Relaxed crystal structures

CrHf15O32 (Cm), relaxed in r2SCAN:
{"group": "Cm", "cell": {"a": 11.031, "b": 13.248, "c": 8.438, "beta": 130.03}, "sites": [["Cr", "2a", 0, 0, 0], ["Hf", "2a", 0.0768, 0, 0.6963], ["Hf", "2a", 0.4711, 0, 0.966], ["Hf", "2a", 0.5852, 0, 0.6881], ["Hf", "4b", 0.0771, 0.2495, 0.6801], ["Hf", "4b", 0.2213, 0.1235, 0.4673], ["Hf", "4b", 0.2224, 0.3748, 0.471], ["Hf", "4b", 0.3321, 0.1267, 0.1841], ["Hf", "4b", 0.3335, 0.3772, 0.1852], ["Hf", "4b", 0.4693, 0.2521, 0.9675], ["O", "2a", 0.0574, 0, 0.416], ["O", "2a", 0.2155, 0, 0.2399], ["O", "2a", 0.2976, 0, 0.0078], ["O", "2a", 0.3689, 0, 0.6513], ["O", "2a", 0.5623, 0, 0.4169], ["O", "2a", 0.7206, 0, 0.2302], ["O", "2a", 0.8046, 0, 0.9907], ["O", "2a", 0.8655, 0, 0.671], ["O", "4b", 0.0084, 0.12, 0.1441], ["O", "4b", 0.0099, 0.3741, 0.1519], ["O", "4b", 0.0525, 0.2423, 0.4052], ["O", "4b", 0.0834, 0.1181, 0.9198], ["O", "4b", 0.0856, 0.3788, 0.9143], ["O", "4b", 0.2174, 0.25, 0.2333], ["O", "4b", 0.2253, 0.3644, 0.7197], ["O", "4b", 0.2385, 0.124, 0.7356], ["O", "4b", 0.2923, 0.2504, 0.0005], ["O", "4b", 0.3703, 0.2489, 0.6551], ["O", "4b", 0.4286, 0.1245, 0.4936], ["O", "4b", 0.4287, 0.3782, 0.5017]]}

Hf15NbO32 (P1), relaxed in r2SCAN:
{"group": "P1", "cell": {"a": 8.644, "b": 8.499, "c": 8.537, "alpha": 81.08, "beta": 65.84, "gamma": 115.02}, "sites": [["Nb", "1a", 0.3598, 0.9999, 0.9041], ["Hf", "1a", 0.1291, 0.2434, 0.8655], ["Hf", "1a", 0.1232, 0.6326, 0.7602], ["Hf", "1a", 0.3794, 0.6244, 0.9878], ["Hf", "1a", 0.3701, 0.5057, 0.3846], ["Hf", "1a", 0.1249, 0.7393, 0.3711], ["Hf", "1a", 0.1228, 0.1328, 0.2601], ["Hf", "1a", 0.3815, 0.1196, 0.4895], ["Hf", "1a", 0.8669, 0.2553, 0.6366], ["Hf", "1a", 0.6254, 0.4899, 0.6184], ["Hf", "1a", 0.6244, 0.8836, 0.5085], ["Hf", "1a", 0.8794, 0.8707, 0.7383], ["Hf", "1a", 0.8689, 0.756, 0.1349], ["Hf", "1a", 0.6304, 0.9924, 0.1156], ["Hf", "1a", 0.6226, 0.3828, 0.0102], ["Hf", "1a", 0.8795, 0.3686, 0.2374], ["O", "1a", 0.3782, 0.8051, 0.7768], ["O", "1a", 0.1304, 0.4599, 0.9642], ["O", "1a", 0.1227, 0.528, 0.5473], ["O", "1a", 0.375, 0.7202, 0.2063], ["O", "1a", 0.3769, 0.5262, 0.6302], ["O", "1a", 0.1247, 0.7192, 0.1199], ["O", "1a", 0.1218, 0.8794, 0.7791], ["O", "1a", 0.3741, 0.3694, 0.9712], ["O", "1a", 0.3747, 0.2948, 0.2804], ["O", "1a", 0.1265, 0.9551, 0.4681], ["O", "1a", 0.1246, 0.0304, 0.0451], ["O", "1a", 0.3777, 0.2133, 0.7054], ["O", "1a", 0.3761, 0.0281, 0.1306], ["O", "1a", 0.1238, 0.2188, 0.62], ["O", "1a", 0.1288, 0.3841, 0.2746], ["O", "1a", 0.3714, 0.8665, 0.4739], ["O", "1a", 0.8753, 0.0465, 0.5297], ["O", "1a", 0.625, 0.7064, 0.7185], ["O", "1a", 0.6236, 0.7799, 0.2965], ["O", "1a", 0.8763, 0.9695, 0.9548], ["O", "1a", 0.8764, 0.7786, 0.3797], ["O", "1a", 0.6238, 0.9691, 0.8716], ["O", "1a", 0.6422, 0.1404, 0.5043], ["O", "1a", 0.8717, 0.6165, 0.7216], ["O", "1a", 0.8743, 0.5455, 0.0311], ["O", "1a", 0.626, 0.2048, 0.2144], ["O", "1a", 0.6196, 0.2749, 0.8006], ["O", "1a", 0.874, 0.4692, 0.4559], ["O", "1a", 0.8785, 0.2791, 0.8791], ["O", "1a", 0.6211, 0.4691, 0.3708], ["O", "1a", 0.6272, 0.6334, 0.0268], ["O", "1a", 0.8815, 0.121, 0.213]]}

Hf15ReO32 (Cm), relaxed in r2SCAN:
{"group": "Cm", "cell": {"a": 11.163, "b": 13.219, "c": 8.473, "beta": 130.27}, "sites": [["Hf", "2a", 0, 0, 0], ["Hf", "2a", 0.1131, 0, 0.7182], ["Hf", "2a", 0.5033, 0, 0.0011], ["Hf", "4b", 0.0074, 0.2506, 0.0048], ["Hf", "4b", 0.1172, 0.2519, 0.7213], ["Hf", "4b", 0.2447, 0.1278, 0.4952], ["Hf", "4b", 0.2559, 0.3766, 0.5064], ["Hf", "4b", 0.3633, 0.1248, 0.2227], ["Hf", "4b", 0.3626, 0.3755, 0.22], ["Re", "2a", 0.5704, 0, 0.7], ["O", "2a", 0.0257, 0, 0.273], ["O", "2a", 0.2114, 0, 0.0303], ["O", "2a", 0.287, 0, 0.6792], ["O", "2a", 0.3566, 0, 0.4312], ["O", "2a", 0.5217, 0, 0.2694], ["O", "2a", 0.7186, 0, 0.0238], ["O", "2a", 0.8065, 0, 0.6877], ["O", "2a", 0.8698, 0, 0.4455], ["O", "4b", 0.0043, 0.1306, 0.7672], ["O", "4b", 0.0329, 0.2559, 0.2825], ["O", "4b", 0.0764, 0.1269, 0.536], ["O", "4b", 0.0817, 0.3829, 0.5508], ["O", "4b", 0.1529, 0.1257, 0.1872], ["O", "4b", 0.1552, 0.3777, 0.1889], ["O", "4b", 0.2173, 0.2514, 0.0353], ["O", "4b", 0.2913, 0.2506, 0.6849], ["O", "4b", 0.3463, 0.1246, 0.954], ["O", "4b", 0.3604, 0.3669, 0.9675], ["O", "4b", 0.3689, 0.2454, 0.4493], ["O", "4b", 0.4961, 0.122, 0.7698]]}

Hf15TcO32 (Cm), relaxed in r2SCAN:
{"group": "Cm", "cell": {"a": 11.142, "b": 13.227, "c": 8.484, "beta": 130.34}, "sites": [["Hf", "2a", 0, 0, 0], ["Hf", "2a", 0.1137, 0, 0.7195], ["Hf", "2a", 0.505, 0, 0.0009], ["Hf", "4b", 0.0074, 0.2501, 0.006], ["Hf", "4b", 0.117, 0.2518, 0.7215], ["Hf", "4b", 0.2455, 0.1276, 0.4965], ["Hf", "4b", 0.256, 0.3767, 0.5067], ["Hf", "4b", 0.3621, 0.3757, 0.2197], ["Hf", "4b", 0.3634, 0.125, 0.2218], ["Tc", "2a", 0.5714, 0, 0.6959], ["O", "2a", 0.0263, 0, 0.2737], ["O", "2a", 0.2127, 0, 0.032], ["O", "2a", 0.2875, 0, 0.6807], ["O", "2a", 0.3575, 0, 0.4345], ["O", "2a", 0.5222, 0, 0.2691], ["O", "2a", 0.7195, 0, 0.0277], ["O", "2a", 0.8033, 0, 0.6888], ["O", "2a", 0.869, 0, 0.4482], ["O", "4b", 0.0045, 0.1293, 0.7687], ["O", "4b", 0.0324, 0.2549, 0.282], ["O", "4b", 0.0761, 0.1267, 0.5363], ["O", "4b", 0.0806, 0.3815, 0.5476], ["O", "4b", 0.1536, 0.1253, 0.1883], ["O", "4b", 0.1547, 0.3772, 0.189], ["O", "4b", 0.2165, 0.2514, 0.0352], ["O", "4b", 0.2921, 0.2504, 0.6861], ["O", "4b", 0.3459, 0.1252, 0.9538], ["O", "4b", 0.3587, 0.3674, 0.9664], ["O", "4b", 0.3685, 0.2461, 0.4508], ["O", "4b", 0.4972, 0.1206, 0.7688]]}

Hf15WO32 (Cm), relaxed in r2SCAN:
{"group": "Cm", "cell": {"a": 11.064, "b": 13.274, "c": 8.464, "beta": 129.92}, "sites": [["Hf", "2a", 0, 0, 0], ["Hf", "2a", 0.1102, 0, 0.7179], ["Hf", "2a", 0.5036, 0, 0.9941], ["Hf", "4b", 0.0047, 0.2502, 0.0027], ["Hf", "4b", 0.1096, 0.2512, 0.7148], ["Hf", "4b", 0.2469, 0.1272, 0.4984], ["Hf", "4b", 0.2501, 0.3766, 0.5008], ["Hf", "4b", 0.3597, 0.1249, 0.2139], ["Hf", "4b", 0.3604, 0.3745, 0.2148], ["W", "2a", 0.5839, 0, 0.6938], ["O", "2a", 0.0221, 0, 0.2703], ["O", "2a", 0.2132, 0, 0.0325], ["O", "2a", 0.2853, 0, 0.6801], ["O", "2a", 0.3585, 0, 0.4461], ["O", "2a", 0.5226, 0, 0.2682], ["O", "2a", 0.7165, 0, 0.0186], ["O", "2a", 0.7825, 0, 0.6957], ["O", "2a", 0.8621, 0, 0.4556], ["O", "4b", 0.028, 0.2548, 0.2766], ["O", "4b", 0.0704, 0.3776, 0.5334], ["O", "4b", 0.0717, 0.1255, 0.5327], ["O", "4b", 0.153, 0.3778, 0.1845], ["O", "4b", 0.1551, 0.1256, 0.1904], ["O", "4b", 0.2133, 0.2502, 0.0296], ["O", "4b", 0.2875, 0.251, 0.6844], ["O", "4b", 0.3448, 0.1241, 0.9507], ["O", "4b", 0.3605, 0.3671, 0.9681], ["O", "4b", 0.363, 0.2514, 0.4513], ["O", "4b", 0.4962, 0.1232, 0.7664], ["O", "4b", 0.4985, 0.3765, 0.7705]]}

Hf15TiO32 (Cm), relaxed in r2SCAN:
{"group": "Cm", "cell": {"a": 11.056, "b": 13.251, "c": 8.439, "beta": 130.18}, "sites": [["Hf", "2a", 0, 0, 0], ["Hf", "2a", 0.1123, 0, 0.7201], ["Hf", "2a", 0.504, 0, 0.9925], ["Hf", "4b", 0.0043, 0.2509, 0.0028], ["Hf", "4b", 0.1128, 0.2506, 0.7202], ["Hf", "4b", 0.2489, 0.3765, 0.4999], ["Hf", "4b", 0.2525, 0.1267, 0.5043], ["Hf", "4b", 0.3605, 0.3747, 0.2166], ["Hf", "4b", 0.3613, 0.1238, 0.2211], ["Ti", "2a", 0.5989, 0, 0.7004], ["O", "2a", 0.0166, 0, 0.266], ["O", "2a", 0.2138, 0, 0.036], ["O", "2a", 0.2866, 0, 0.6802], ["O", "2a", 0.369, 0, 0.4533], ["O", "2a", 0.5255, 0, 0.2719], ["O", "2a", 0.7114, 0, 0.0114], ["O", "2a", 0.7822, 0, 0.6916], ["O", "2a", 0.8629, 0, 0.4529], ["O", "4b", 0.028, 0.2573, 0.2778], ["O", "4b", 0.0737, 0.1254, 0.5341], ["O", "4b", 0.075, 0.3791, 0.5443], ["O", "4b", 0.1524, 0.1245, 0.1919], ["O", "4b", 0.153, 0.378, 0.1843], ["O", "4b", 0.2141, 0.2484, 0.0344], ["O", "4b", 0.2881, 0.2512, 0.6844], ["O", "4b", 0.3422, 0.1235, 0.9503], ["O", "4b", 0.3527, 0.3666, 0.9618], ["O", "4b", 0.3648, 0.2506, 0.451], ["O", "4b", 0.4982, 0.1247, 0.7712], ["O", "4b", 0.498, 0.3773, 0.7711]]}

Hf15VO32 (Cm), relaxed in r2SCAN:
{"group": "Cm", "cell": {"a": 11.067, "b": 13.357, "c": 8.36, "beta": 129.62}, "sites": [["Hf", "2a", 0, 0, 0], ["Hf", "2a", 0.1142, 0, 0.7169], ["Hf", "2a", 0.5028, 0, 0.9887], ["Hf", "4b", 0.0067, 0.2513, 0.9973], ["Hf", "4b", 0.1119, 0.2496, 0.7168], ["Hf", "4b", 0.2495, 0.3775, 0.4952], ["Hf", "4b", 0.2616, 0.1307, 0.5115], ["Hf", "4b", 0.3631, 0.1223, 0.2193], ["Hf", "4b", 0.3656, 0.3712, 0.2162], ["V", "2a", 0.6036, 0, 0.689], ["O", "2a", 0.2144, 0, 0.0339], ["O", "2a", 0.2914, 0, 0.6732], ["O", "2a", 0.379, 0, 0.4596], ["O", "2a", 0.5291, 0, 0.2716], ["O", "2a", 0.6885, 0, 0.9606], ["O", "2a", 0.7827, 0, 0.6882], ["O", "2a", 0.8669, 0, 0.4528], ["O", "2a", 0.9944, 0, 0.2464], ["O", "4b", 0.0303, 0.2627, 0.275], ["O", "4b", 0.0761, 0.3798, 0.5445], ["O", "4b", 0.0791, 0.1247, 0.5315], ["O", "4b", 0.157, 0.1228, 0.1986], ["O", "4b", 0.1578, 0.3814, 0.1784], ["O", "4b", 0.2192, 0.2448, 0.0344], ["O", "4b", 0.2842, 0.2551, 0.6792], ["O", "4b", 0.3456, 0.1199, 0.9473], ["O", "4b", 0.3617, 0.3642, 0.9659], ["O", "4b", 0.3668, 0.2549, 0.4439], ["O", "4b", 0.4951, 0.1429, 0.7751], ["O", "4b", 0.4991, 0.3777, 0.7691]]}

Hf15VO32 (Cm), relaxed in HSEsol:
{"group": "Cm", "cell": {"a": 10.989, "b": 13.182, "c": 8.316, "beta": 129.91}, "sites": [["Hf", "2a", 0, 0, 0], ["Hf", "2a", 0.1155, 0, 0.7211], ["Hf", "2a", 0.5026, 0, 0.9888], ["Hf", "4b", 0.006, 0.2516, 0.9989], ["Hf", "4b", 0.114, 0.2501, 0.7215], ["Hf", "4b", 0.2481, 0.3773, 0.4962], ["Hf", "4b", 0.2577, 0.1299, 0.5092], ["Hf", "4b", 0.3632, 0.1229, 0.2232], ["Hf", "4b", 0.3638, 0.373, 0.2178], ["V", "2a", 0.6032, 0, 0.6943], ["O", "2a", 0.0034, 0, 0.2551], ["O", "2a", 0.2153, 0, 0.0379], ["O", "2a", 0.2895, 0, 0.6753], ["O", "2a", 0.3779, 0, 0.4613], ["O", "2a", 0.5296, 0, 0.2744], ["O", "2a", 0.6966, 0, 0.9757], ["O", "2a", 0.781, 0, 0.6902], ["O", "2a", 0.8656, 0, 0.4518], ["O", "4b", 0.0321, 0.262, 0.2798], ["O", "4b", 0.0766, 0.3809, 0.5486], ["O", "4b", 0.0776, 0.1252, 0.5343], ["O", "4b", 0.1551, 0.1234, 0.1966], ["O", "4b", 0.1557, 0.3807, 0.1803], ["O", "4b", 0.219, 0.2459, 0.0377], ["O", "4b", 0.285, 0.2544, 0.6812], ["O", "4b", 0.3428, 0.1208, 0.9481], ["O", "4b", 0.3586, 0.3638, 0.9658], ["O", "4b", 0.3666, 0.2533, 0.4465], ["O", "4b", 0.4955, 0.1385, 0.7774], ["O", "4b", 0.4989, 0.3779, 0.772]]}

Hf15MoO32 (Cm), relaxed in r2SCAN:
{"group": "Cm", "cell": {"a": 11.059, "b": 13.281, "c": 8.467, "beta": 130.02}, "sites": [["Hf", "2a", 0, 0, 0], ["Hf", "2a", 0.1111, 0, 0.7184], ["Hf", "2a", 0.5044, 0, 0.9948], ["Hf", "4b", 0.0049, 0.2502, 0.003], ["Hf", "4b", 0.1108, 0.251, 0.716], ["Hf", "4b", 0.2482, 0.1272, 0.4994], ["Hf", "4b", 0.2507, 0.3765, 0.5011], ["Hf", "4b", 0.3601, 0.1248, 0.2148], ["Hf", "4b", 0.3606, 0.3746, 0.2149], ["Mo", "2a", 0.5851, 0, 0.6932], ["O", "2a", 0.0219, 0, 0.2696], ["O", "2a", 0.2133, 0, 0.0329], ["O", "2a", 0.2863, 0, 0.6803], ["O", "2a", 0.3597, 0, 0.4453], ["O", "2a", 0.5231, 0, 0.2684], ["O", "2a", 0.7169, 0, 0.0204], ["O", "2a", 0.7836, 0, 0.6947], ["O", "2a", 0.8626, 0, 0.4555], ["O", "4b", 0.0281, 0.2547, 0.2764], ["O", "4b", 0.0724, 0.1254, 0.5329], ["O", "4b", 0.0717, 0.3771, 0.5342], ["O", "4b", 0.1531, 0.3776, 0.1847], ["O", "4b", 0.1547, 0.1254, 0.1903], ["O", "4b", 0.2136, 0.2499, 0.0306], ["O", "4b", 0.2883, 0.2508, 0.6846], ["O", "4b", 0.3442, 0.1241, 0.9504], ["O", "4b", 0.3584, 0.3669, 0.966], ["O", "4b", 0.3636, 0.2511, 0.4515], ["O", "4b", 0.4973, 0.1234, 0.7673], ["O", "4b", 0.4991, 0.3764, 0.7705]]}
